Relaxed structures from a DFT study of these cases:
- a Si dangling bond (backed by three O) with added O near the interface of SiO2 on Si(001)
- a Si dangling bond (backed by three O) near the interface of SiO2 on Si(001)

They can include metastable forms and reference structures, such as a clean host or a free molecule. Learned potentials proposed many of the starting structures, and made any amorphous part.

A periodic cell (H5O87Si166, net moment 1 μB), relaxed in r2SCAN:
258
Lattice="12.1738 0 0 0 12.1738 0 -0.3008 0.1299 29.8115" pbc="T T T"
O 0.976 8.322 0.018
O 5.97 6.065 0.105
Si 9.375 11.245 0.102
O 3.823 1.387 0.22
Si 2.471 8.949 0.404
Si 2.272 0.919 0.531
O 10.426 10.078 0.481
Si 4.479 5.545 0.626
Si 11.737 7.67 0.637
Si 7.127 10.564 0.616
Si 5.306 1.926 0.682
Si 11.911 3.909 0.727
Si 7.462 6.614 0.657
Si 9.563 3.277 0.894
O 9.892 0.289 1.025
Si 2.33 10.981 1.692
Si 3.523 7.335 1.828
Si 6.124 0.077 1.915
Si 1.119 2.432 1.944
Si 7.205 8.586 1.925
Si 10.911 9.428 1.927
Si 8.415 4.964 2.03
Si 12.108 5.862 1.995
Si 4.827 3.734 2.068
Si 9.668 1.387 2.22
Si 4.183 11.561 3.144
Si 5.33 8.008 3.238
Si 0.518 10.416 3.166
Si 2.923 3.137 3.31
Si 1.77 6.639 3.263
Si 9.039 9.089 3.328
Si 7.806 0.685 3.432
Si 11.587 1.782 3.449
Si 6.646 4.283 3.408
Si 10.246 5.551 3.386
Si 1.125 8.548 4.549
Si 3.549 1.218 4.565
Si 5.99 6.177 4.644
Si 4.754 9.803 4.63
Si 10.874 3.676 4.697
Si 2.363 4.911 4.726
Si 8.441 10.959 4.671
Si -0.048 12.109 4.726
Si 7.203 2.478 4.788
Si 9.648 7.341 4.761
Si 1.779 0.609 6.02
Si 5.329 1.837 6.024
Si 0.518 4.305 6.05
Si 4.199 5.527 6.041
Si 11.517 7.97 6.02
Si 2.93 9.159 5.975
Si 6.592 10.369 6.013
Si 10.257 11.558 6.048
Si 9.06 3.071 6.08
Si 7.797 6.735 6.061
Si 9.661 1.229 7.403
Si 1.136 2.452 7.373
Si 4.769 3.676 7.389
Si 8.42 4.901 7.416
Si 12.092 6.135 7.394
Si 3.561 7.354 7.381
Si 7.197 8.56 7.413
Si 10.873 9.756 7.42
Si 2.354 10.966 7.387
Si 5.979 12.196 7.383
Si 7.811 0.642 8.738
Si 11.484 1.859 8.747
Si 2.948 3.078 8.746
Si 1.746 6.726 8.749
Si 6.592 4.274 8.763
Si 10.261 5.521 8.752
Si 5.38 7.94 8.773
Si 9.033 9.147 8.774
Si 0.52 10.396 8.761
Si 4.163 11.577 8.755
Si -0.088 0.054 10.121
Si 3.55 1.247 10.103
Si 7.219 2.461 10.121
Si 10.884 3.693 10.111
Si 2.358 4.899 10.117
Si 5.974 6.095 10.137
Si 9.622 7.305 10.135
Si 1.112 8.548 10.093
Si 4.774 9.768 10.124
Si 8.422 11 10.103
Si 1.726 0.664 11.488
Si 5.378 1.851 11.457
Si 9.049 3.106 11.472
Si 0.553 4.279 11.48
Si 4.159 5.494 11.527
Si 7.802 6.682 11.517
Si 11.463 7.927 11.459
Si 2.931 9.137 11.45
Si 6.596 10.404 11.472
Si 10.238 11.634 11.46
Si 5.98 0.056 12.841
Si 9.658 1.303 12.832
Si -0.053 6.107 12.815
Si 7.169 8.553 12.793
Si 10.811 9.769 12.76
Si 2.313 10.962 12.772
Si 1.168 2.486 12.9
Si 4.792 3.642 12.864
Si 8.428 4.866 12.925
Si 3.516 7.345 12.858
Si 8.973 9.208 14.132
Si 0.469 10.326 14.095
Si 4.116 11.553 14.139
Si 7.807 0.762 14.181
Si 11.472 1.913 14.217
Si 10.338 5.517 14.203
Si 5.356 7.982 14.183
Si 3.031 3.016 14.297
Si 6.571 4.227 14.299
Si 1.72 6.691 14.266
Si 9.7 7.413 15.443
Si 8.339 11.071 15.445
Si -0.129 12.159 15.415
Si 5.959 6.165 15.499
Si 3.571 1.103 15.63
Si 2.492 4.89 15.62
Si 1.02 8.545 15.554
Si 4.741 9.785 15.558
Si 10.907 3.721 15.651
Si 7.129 2.4 15.786
Si 7.92 6.617 16.692
Si 10.253 11.45 16.733
Si 1.745 0.115 16.805
Si 2.791 9.351 16.848
Si 6.405 10.941 16.795
Si 8.88 3.576 16.922
Si 11.228 8.465 16.928
Si 5.5 1.052 17.029
Si 0.658 4.35 16.956
Si 4.293 5.581 17.036
O 8.287 5.092 17.147
O 10.711 9.967 17.25
O 2.287 10.829 17.301
O 0.364 5.822 17.571
H 4.787 4.336 17.698
H 10.009 0.163 17.9
O 7.804 7.654 17.936
O 3.017 8.389 18.146
O 1.215 0.808 18.166
O 0.99 3.385 18.225
O 6.86 10.182 18.182
O 9.242 3.137 18.449
O 11.316 7.854 18.422
Si 4.099 7.294 18.689
Si 11.757 6.37 18.896
Si 6.975 8.704 18.852
O 10.419 5.476 19.046
O 5.479 8.114 18.953
Si 1.546 2.108 19.056
Si 4.525 1.31 19.232
O 3.157 2.22 19.212
Si 9.683 4.171 19.641
O 4.163 11.992 19.756
O 0.547 6.379 20.144
O 3.725 6.603 20.101
O 5.572 2.078 20.197
O 7.769 8.858 20.237
O 8.394 4.661 20.449
O 0.759 1.955 20.453
O 10.744 3.392 20.531
O 2.155 10.498 20.741
O 6.072 5.765 20.806
O 10.557 0.846 21.141
O 7.984 1.5 21.065
H 1.994 9.535 21.134
Si 3.489 11.263 21.09
Si 11.516 2.161 21.201
O 8.605 11.172 21.21
Si 4.673 6.36 21.402
Si 6.522 2.023 21.508
Si 7.245 4.938 21.532
Si 0.795 7.074 21.625
Si 8.177 9.658 21.593
Si 9.069 0.464 21.676
O 1.871 8.189 21.698
O 4.612 10.276 21.719
O 6.68 3.523 22.091
O 11.448 7.524 22.056
O 3.329 0.319 22.163
O 5.025 7.708 22.201
O 4.051 5.208 22.346
O 9.426 9.04 22.363
O 5.856 1.058 22.633
O 1.046 5.729 22.558
O 6.919 9.565 22.584
O 11.774 2.61 22.731
Si 5.34 9.221 22.663
O 7.76 5.822 22.789
Si 4.314 1.091 23.172
O 3.887 2.648 23.169
O 9.961 4.551 23.18
Si 10.523 8.186 23.158
O 9.013 0.637 23.288
Si 3.908 4.194 23.593
Si 11.033 3.533 23.836
Si 8.977 5.657 23.84
O 9.754 7.05 24.049
Si 1.172 5.347 24.098
O 11.355 9.107 24.214
O 4.978 9.386 24.248
O 2.513 4.49 24.343
O 11.278 0.216 24.471
Si 9.864 0.983 24.608
O -0.044 4.399 24.636
O 4.237 0.412 24.655
O 5.087 4.452 24.693
O 10.176 2.557 24.804
O 1.198 6.684 25
O 1.691 11.959 24.962
O 4.81 7.001 25.176
O 8.441 5.127 25.269
Si 5.437 8.457 25.49
O 7.065 8.441 25.644
Si 0.214 12.122 25.599
Si 3.089 12.244 25.738
Si 11.203 9.335 25.809
O 9.062 0.496 25.908
Si 4.973 5.556 25.869
O 9.605 9.388 26.066
O -0.245 10.717 26.3
Si 1.138 7.354 26.454
O 2.266 8.512 26.534
O 0.312 1.281 26.567
O 11.876 8.097 26.636
Si 8.098 9.242 26.604
O 2.914 1.364 26.718
Si 7.788 5.051 26.73
O 3.334 10.987 26.725
O 3.725 5.173 26.807
O 6.309 5.692 26.765
O 7.489 10.735 26.797
O 4.829 8.933 26.924
O 7.519 3.518 27.168
Si 8.289 12.089 27.172
Si 3.337 9.467 27.261
Si 1.562 1.895 27.439
O 1.749 3.513 27.628
O 1.405 6.175 27.562
O 7.263 1.002 27.782
Si 2.483 4.97 27.799
O 8.751 5.852 27.774
O 8.208 8.476 28.03
Si 7.297 2.497 28.389
O 9.337 11.727 28.357
Si 8.75 7.141 28.781
O 1.281 1.182 28.879
O 3.029 9.398 28.861
H -0.157 4.284 29.133
O 5.9 2.619 29.229
H 6.035 10.477 29.189
O 3.135 5.139 29.289
O 10.274 7.4 29.342
O 8.559 2.77 29.361

A periodic cell (H5O87Si166, charge -1), relaxed in r2SCAN:
258
Lattice="12.1738 0 0 0 12.1738 0 -0.3008 0.1299 29.8115" pbc="T T T"
O 0.978 8.323 0.014
O 5.974 6.066 0.103
Si 9.374 11.245 0.107
O 3.824 1.385 0.214
Si 2.473 8.949 0.41
Si 2.275 0.914 0.538
O 10.43 10.083 0.481
Si 4.484 5.544 0.633
Si 11.741 7.672 0.642
Si 7.128 10.562 0.622
Si 5.305 1.923 0.687
Si 11.916 3.908 0.731
Si 7.465 6.613 0.664
Si 9.568 3.278 0.898
O 9.888 0.295 1.02
Si 2.332 10.979 1.69
Si 3.525 7.334 1.826
Si 6.125 0.078 1.916
Si 1.125 2.429 1.944
Si 7.209 8.585 1.928
Si 10.916 9.43 1.927
Si 8.418 4.964 2.033
Si 12.111 5.863 1.99
Si 4.83 3.732 2.067
Si 9.671 1.389 2.222
Si 4.184 11.561 3.147
Si 5.331 8.007 3.24
Si 0.52 10.418 3.169
Si 2.926 3.138 3.312
Si 1.772 6.639 3.264
Si 9.043 9.092 3.33
Si 7.809 0.687 3.433
Si 11.591 1.781 3.45
Si 6.648 4.284 3.41
Si 10.251 5.553 3.387
Si 1.127 8.548 4.546
Si 3.549 1.22 4.564
Si 5.995 6.178 4.643
Si 4.755 9.803 4.63
Si 10.878 3.677 4.694
Si 2.368 4.914 4.724
Si 8.442 10.96 4.671
Si -0.046 12.11 4.727
Si 7.205 2.48 4.789
Si 9.653 7.342 4.761
Si 1.781 0.61 6.022
Si 5.331 1.836 6.024
Si 0.521 4.306 6.048
Si 4.202 5.53 6.042
Si 11.521 7.972 6.022
Si 2.931 9.159 5.976
Si 6.595 10.369 6.015
Si 10.26 11.558 6.049
Si 9.064 3.072 6.08
Si 7.8 6.737 6.062
Si 9.664 1.229 7.401
Si 1.139 2.455 7.372
Si 4.773 3.678 7.386
Si 8.425 4.903 7.415
Si 12.097 6.135 7.394
Si 3.564 7.355 7.382
Si 7.201 8.56 7.413
Si 10.875 9.756 7.421
Si 2.355 10.967 7.386
Si 5.981 12.196 7.383
Si 7.816 0.642 8.738
Si 11.488 1.859 8.747
Si 2.95 3.082 8.745
Si 6.594 4.275 8.763
Si 10.264 5.523 8.751
Si 1.748 6.728 8.751
Si 5.383 7.943 8.773
Si 9.037 9.147 8.777
Si 0.524 10.396 8.762
Si 4.167 11.576 8.754
Si -0.086 0.055 10.122
Si 3.553 1.249 10.099
Si 7.223 2.462 10.12
Si 10.887 3.695 10.11
Si 2.363 4.902 10.119
Si 5.977 6.097 10.138
Si 9.627 7.305 10.139
Si 1.114 8.55 10.098
Si 4.777 9.769 10.125
Si 8.425 11 10.105
Si 2.938 9.138 11.449
Si 1.734 0.664 11.487
Si 5.381 1.851 11.456
Si 9.051 3.108 11.472
Si 0.554 4.282 11.479
Si 4.16 5.499 11.528
Si 7.803 6.683 11.515
Si 11.467 7.928 11.462
Si 6.602 10.402 11.471
Si 10.245 11.631 11.463
Si 5.984 0.056 12.839
Si 9.662 1.303 12.83
Si -0.05 6.106 12.821
Si 7.175 8.553 12.798
Si 10.815 9.768 12.771
Si 2.318 10.962 12.773
Si 1.171 2.487 12.897
Si 4.796 3.643 12.862
Si 8.431 4.868 12.927
Si 3.518 7.349 12.865
Si 8.976 9.203 14.131
Si 0.482 10.323 14.09
Si 4.126 11.552 14.137
Si 7.812 0.762 14.18
Si 11.477 1.912 14.217
Si 10.335 5.522 14.2
Si 5.36 7.983 14.177
Si 3.033 3.017 14.293
Si 6.568 4.23 14.296
Si 1.72 6.697 14.264
Si 8.349 11.072 15.446
Si -0.119 12.155 15.411
Si 5.961 6.169 15.504
Si 9.701 7.413 15.458
Si 3.574 1.104 15.625
Si 10.907 3.723 15.646
Si 2.489 4.891 15.617
Si 1.028 8.549 15.567
Si 4.75 9.784 15.562
Si 7.133 2.401 15.782
Si 7.919 6.615 16.681
Si 10.265 11.446 16.725
Si 1.754 0.11 16.799
Si 2.803 9.352 16.836
Si 6.415 10.935 16.786
Si 8.881 3.578 16.916
Si 0.658 4.346 16.947
Si 11.236 8.464 16.914
Si 5.505 1.046 17.02
Si 4.288 5.58 17.026
O 8.289 5.091 17.156
O 10.714 9.966 17.255
O 2.3 10.831 17.304
O 0.37 5.814 17.577
H 4.785 4.34 17.697
H 10.024 0.168 17.887
O 7.807 7.648 17.936
O 3.025 8.395 18.146
O 1.221 0.8 18.165
O 0.991 3.379 18.218
O 6.861 10.179 18.182
O 9.249 3.138 18.446
O 11.328 7.857 18.417
Si 4.1 7.294 18.678
Si 6.978 8.699 18.844
Si 11.763 6.376 18.891
Si 1.548 2.104 19.046
O 5.483 8.107 18.959
O 10.426 5.482 19.058
Si 4.527 1.304 19.22
O 3.159 2.217 19.213
Si 9.687 4.173 19.635
O 4.161 11.991 19.758
O 0.551 6.385 20.145
O 3.726 6.604 20.096
O 5.572 2.069 20.195
O 7.769 8.855 20.235
O 0.76 1.953 20.447
O 10.741 3.391 20.534
O 8.398 4.658 20.45
O 6.074 5.764 20.806
O 2.153 10.497 20.757
O 10.56 0.843 21.142
O 7.986 1.496 21.068
H 1.997 9.532 21.147
Si 3.49 11.262 21.089
Si 11.518 2.16 21.195
O 8.609 11.168 21.212
Si 4.673 6.361 21.394
Si 6.522 2.02 21.503
Si 7.247 4.935 21.529
Si 0.797 7.072 21.625
Si 8.178 9.653 21.587
Si 9.072 0.461 21.674
O 1.874 8.185 21.715
O 4.613 10.277 21.721
O 6.68 3.52 22.088
O 11.451 7.522 22.061
O 3.33 0.317 22.167
O 5.026 7.706 22.201
O 4.052 5.209 22.342
O 9.424 9.035 22.363
O 5.859 1.057 22.634
O 1.044 5.723 22.557
O 6.921 9.563 22.583
O 11.777 2.607 22.727
Si 5.341 9.219 22.66
O 7.761 5.815 22.791
Si 4.316 1.09 23.172
O 3.891 2.648 23.169
O 9.965 4.548 23.182
Si 10.522 8.183 23.159
O 9.017 0.631 23.288
Si 3.912 4.195 23.588
Si 11.038 3.529 23.833
Si 8.978 5.652 23.841
Si 1.174 5.344 24.096
O 9.753 7.046 24.05
O 11.352 9.106 24.215
O 4.981 9.384 24.247
O 2.517 4.49 24.34
O 11.282 0.213 24.472
Si 9.867 0.979 24.607
O -0.039 4.392 24.636
O 4.239 0.413 24.656
O 5.09 4.454 24.688
O 10.18 2.553 24.801
O 1.199 6.681 24.999
O 1.694 11.955 24.963
O 4.811 7 25.175
O 8.444 5.123 25.271
Si 5.439 8.456 25.489
O 7.067 8.441 25.645
Si 0.217 12.119 25.602
Si 3.092 12.242 25.739
Si 11.203 9.332 25.812
O 9.067 0.492 25.908
Si 4.975 5.555 25.867
O 9.606 9.384 26.071
O -0.242 10.713 26.301
Si 1.142 7.35 26.454
O 2.269 8.509 26.531
O 0.317 1.278 26.569
O 11.879 8.093 26.634
Si 8.098 9.241 26.608
O 2.916 1.36 26.719
Si 7.79 5.052 26.734
O 3.337 10.982 26.723
O 3.727 5.169 26.802
O 6.311 5.694 26.76
O 7.491 10.736 26.793
O 4.831 8.931 26.923
O 7.518 3.52 27.172
Si 8.29 12.089 27.174
Si 3.338 9.463 27.265
Si 1.565 1.89 27.446
O 1.754 3.509 27.628
O 1.41 6.17 27.56
O 7.267 1.006 27.777
Si 2.489 4.966 27.803
O 8.752 5.858 27.773
O 8.205 8.476 28.033
Si 7.299 2.498 28.395
O 9.336 11.724 28.358
Si 8.751 7.143 28.789
O 1.283 1.176 28.881
O 3.03 9.396 28.86
H -0.159 4.282 29.135
O 5.901 2.616 29.23
H 6.04 10.476 29.191
O 3.144 5.138 29.287
O 10.277 7.406 29.34
O 8.563 2.772 29.361

A periodic cell (H5O87Si166, charge -1), relaxed in HSE06:
258
Lattice="12.1738 0 0 0 12.1738 0 -0.3008 0.1299 29.8115" pbc="T T T"
O 0.973 8.328 0.044
O 5.977 6.078 0.131
Si 9.378 11.26 0.128
O 3.828 1.375 0.254
Si 2.468 8.955 0.424
O 10.437 10.11 0.515
Si 2.276 0.916 0.565
Si 4.485 5.552 0.642
Si 7.136 10.569 0.649
Si 5.309 1.918 0.712
Si 7.466 6.622 0.686
Si 11.733 7.682 0.662
Si 11.912 3.912 0.767
Si 9.566 3.291 0.932
O 9.873 0.319 1.033
Si 2.332 10.98 1.711
Si 3.523 7.339 1.836
Si 6.125 0.077 1.943
Si 10.916 9.437 1.95
Si 1.124 2.432 1.968
Si 12.107 5.873 2.012
Si 7.21 8.592 1.95
Si 4.829 3.738 2.075
Si 8.417 4.977 2.059
Si 9.666 1.398 2.245
Si 0.523 10.418 3.189
Si 4.183 11.561 3.164
Si 2.927 3.143 3.325
Si 1.773 6.644 3.276
Si 5.328 8.012 3.252
Si 9.043 9.095 3.349
Si 6.643 4.288 3.423
Si 10.25 5.561 3.407
Si 7.808 0.69 3.455
Si 11.59 1.781 3.465
Si 3.548 1.223 4.571
Si 1.129 8.55 4.559
Si 4.754 9.804 4.643
Si 10.877 3.68 4.702
Si 2.368 4.918 4.733
Si 5.991 6.183 4.652
Si 8.441 10.961 4.686
Si -0.048 12.11 4.741
Si 7.202 2.486 4.801
Si 9.652 7.347 4.778
Si 1.782 0.614 6.027
Si 5.328 1.839 6.03
Si 4.201 5.534 6.049
Si 11.523 7.975 6.031
Si 2.93 9.16 5.985
Si 6.593 10.37 6.024
Si 9.063 3.077 6.085
Si 0.52 4.309 6.053
Si 7.797 6.74 6.068
Si 10.258 11.559 6.059
Si 9.662 1.233 7.403
Si 1.138 2.458 7.373
Si 4.771 3.68 7.388
Si 8.423 4.906 7.417
Si 12.097 6.137 7.396
Si 3.563 7.357 7.386
Si 7.199 8.562 7.418
Si 10.874 9.759 7.427
Si 2.353 10.97 7.389
Si 5.979 12.199 7.385
Si 7.814 0.644 8.736
Si 11.487 1.863 8.744
Si 2.949 3.084 8.743
Si 10.263 5.525 8.749
Si 6.593 4.277 8.76
Si 1.746 6.729 8.751
Si 5.382 7.944 8.773
Si 9.036 9.148 8.776
Si 0.523 10.4 8.762
Si 4.165 11.579 8.753
Si -0.088 0.06 10.117
Si 3.551 1.252 10.094
Si 7.221 2.464 10.114
Si 10.886 3.697 10.104
Si 2.361 4.903 10.114
Si 5.976 6.097 10.132
Si 9.625 7.306 10.134
Si 1.112 8.552 10.091
Si 4.775 9.772 10.119
Si 8.425 11.003 10.098
Si 5.379 1.854 11.445
Si 2.936 9.14 11.438
Si 1.731 0.668 11.478
Si 9.049 3.11 11.462
Si 0.553 4.283 11.47
Si 4.158 5.5 11.518
Si 7.802 6.681 11.506
Si 11.465 7.93 11.451
Si 6.6 10.406 11.459
Si 10.243 11.636 11.453
Si 5.984 0.059 12.825
Si 9.66 1.307 12.819
Si 4.792 3.645 12.85
Si -0.052 6.107 12.805
Si 3.515 7.35 12.848
Si 7.173 8.555 12.778
Si 10.814 9.771 12.754
Si 2.315 10.964 12.757
Si 1.17 2.49 12.887
Si 8.428 4.866 12.915
Si 8.973 9.208 14.106
Si 0.481 10.323 14.073
Si 4.124 11.557 14.112
Si 7.809 0.766 14.165
Si 11.475 1.913 14.203
Si 10.334 5.52 14.18
Si 1.719 6.698 14.242
Si 5.359 7.985 14.152
Si 3.03 3.021 14.28
Si 6.564 4.229 14.282
Si 9.698 7.415 15.424
Si 8.349 11.075 15.423
Si -0.121 12.154 15.391
Si 5.959 6.172 15.478
Si 1.031 8.548 15.545
Si 4.75 9.789 15.527
Si 3.573 1.103 15.603
Si 10.905 3.725 15.629
Si 2.485 4.898 15.598
Si 7.125 2.401 15.767
Si 7.918 6.621 16.647
Si 10.267 11.438 16.702
Si 1.756 0.106 16.773
Si 2.811 9.352 16.806
Si 6.412 10.937 16.752
Si 8.874 3.584 16.892
Si 0.658 4.343 16.931
Si 11.236 8.457 16.88
Si 5.497 1.038 17.002
Si 4.289 5.583 17
O 8.286 5.097 17.113
O 10.718 9.957 17.216
O 2.308 10.829 17.268
O 0.368 5.799 17.58
H 4.782 4.339 17.661
H 10.028 0.149 17.871
O 7.811 7.657 17.897
O 1.228 0.791 18.141
O 3.05 8.396 18.11
O 6.851 10.175 18.144
O 1.008 3.361 18.18
O 9.226 3.151 18.425
O 11.314 7.846 18.379
Si 4.115 7.293 18.655
Si 6.986 8.702 18.81
Si 11.746 6.374 18.876
O 5.5 8.095 18.936
Si 1.55 2.093 19.023
O 10.413 5.48 19.044
Si 4.523 1.285 19.215
O 3.159 2.2 19.202
Si 9.674 4.173 19.618
O 4.152 11.985 19.774
O 0.515 6.401 20.141
O 3.741 6.608 20.073
O 5.581 2.04 20.18
O 7.783 8.871 20.194
O 0.748 1.951 20.415
O 8.398 4.657 20.45
O 10.727 3.377 20.501
O 6.086 5.774 20.809
O 2.11 10.544 20.77
O 10.555 0.842 21.138
O 7.979 1.476 21.088
H 1.947 9.577 21.14
Si 3.463 11.275 21.105
Si 11.512 2.158 21.171
O 8.621 11.161 21.216
Si 4.675 6.359 21.378
Si 6.514 2.007 21.498
Si 7.246 4.927 21.526
Si 0.766 7.1 21.612
Si 8.166 9.65 21.563
Si 9.077 0.451 21.684
O 1.82 8.228 21.68
O 4.558 10.265 21.738
O 6.668 3.511 22.06
O 11.421 7.525 22.067
O 3.323 0.328 22.182
O 5 7.7 22.199
O 4.053 5.199 22.311
O 9.386 9.016 22.363
O 1.046 5.762 22.547
O 6.89 9.565 22.528
O 5.844 1.066 22.64
O 11.773 2.616 22.698
Si 5.319 9.213 22.652
O 7.752 5.782 22.804
Si 4.307 1.101 23.185
O 3.884 2.656 23.18
O 9.964 4.547 23.188
Si 10.49 8.179 23.161
O 9.035 0.617 23.297
Si 3.91 4.208 23.572
Si 11.046 3.529 23.816
Si 8.971 5.638 23.85
O 9.728 7.04 24.049
Si 1.176 5.363 24.078
O 11.313 9.104 24.218
O 4.995 9.375 24.245
O 2.52 4.517 24.317
O 11.294 0.22 24.491
Si 9.879 0.98 24.615
O -0.027 4.395 24.605
O 4.231 0.428 24.67
O 5.087 4.478 24.667
O 10.198 2.552 24.789
O 1.198 6.685 24.998
O 1.695 11.963 24.982
O 4.809 7.011 25.204
O 8.454 5.113 25.288
Si 5.439 8.467 25.503
Si 0.222 12.117 25.622
O 7.062 8.463 25.672
Si 11.197 9.326 25.815
Si 3.09 12.25 25.756
O 9.081 0.505 25.921
Si 4.974 5.555 25.866
O 9.608 9.376 26.102
O -0.243 10.705 26.298
Si 1.148 7.349 26.452
O 2.269 8.51 26.542
O 0.323 1.264 26.602
O 11.886 8.091 26.628
Si 8.099 9.251 26.634
O 2.917 1.362 26.74
Si 7.793 5.055 26.746
O 3.327 10.988 26.735
O 3.734 5.143 26.798
O 6.312 5.684 26.752
O 7.51 10.752 26.813
O 4.822 8.951 26.928
O 7.522 3.531 27.204
Si 8.31 12.103 27.191
Si 3.329 9.471 27.275
Si 1.569 1.889 27.47
O 1.758 3.509 27.647
O 1.424 6.166 27.55
O 7.292 1.021 27.795
Si 2.5 4.964 27.805
O 8.741 5.875 27.784
O 8.197 8.485 28.056
Si 7.307 2.507 28.422
O 9.345 11.733 28.38
Si 8.747 7.153 28.805
O 1.294 1.186 28.908
O 3.015 9.402 28.869
H -0.167 4.279 29.169
H 6.045 10.484 29.221
O 5.908 2.599 29.256
O 3.158 5.156 29.283
O 8.56 2.799 29.394
O 10.267 7.415 29.364
